Relaxed crystal structures

Co4Ru3 (I4/mmm), relaxed in r2SCAN:
{"group": "I4/mmm", "cell": {"a": 2.607, "c": 25.032}, "sites": [["Ru", "2a", 0, 0, 0], ["Ru", "4e", 0, 0, 0.1439], ["Co", "4e", 0, 0, 0.2825], ["Co", "4e", 0, 0, 0.4284]]}

Fe3Ir4 (I4/mmm), relaxed in r2SCAN:
{"group": "I4/mmm", "cell": {"a": 2.746, "c": 24.853}, "sites": [["Fe", "2a", 0, 0, 0], ["Fe", "4e", 0, 0, 0.1403], ["Ir", "4e", 0, 0, 0.2882], ["Ir", "4e", 0, 0, 0.4292]]}
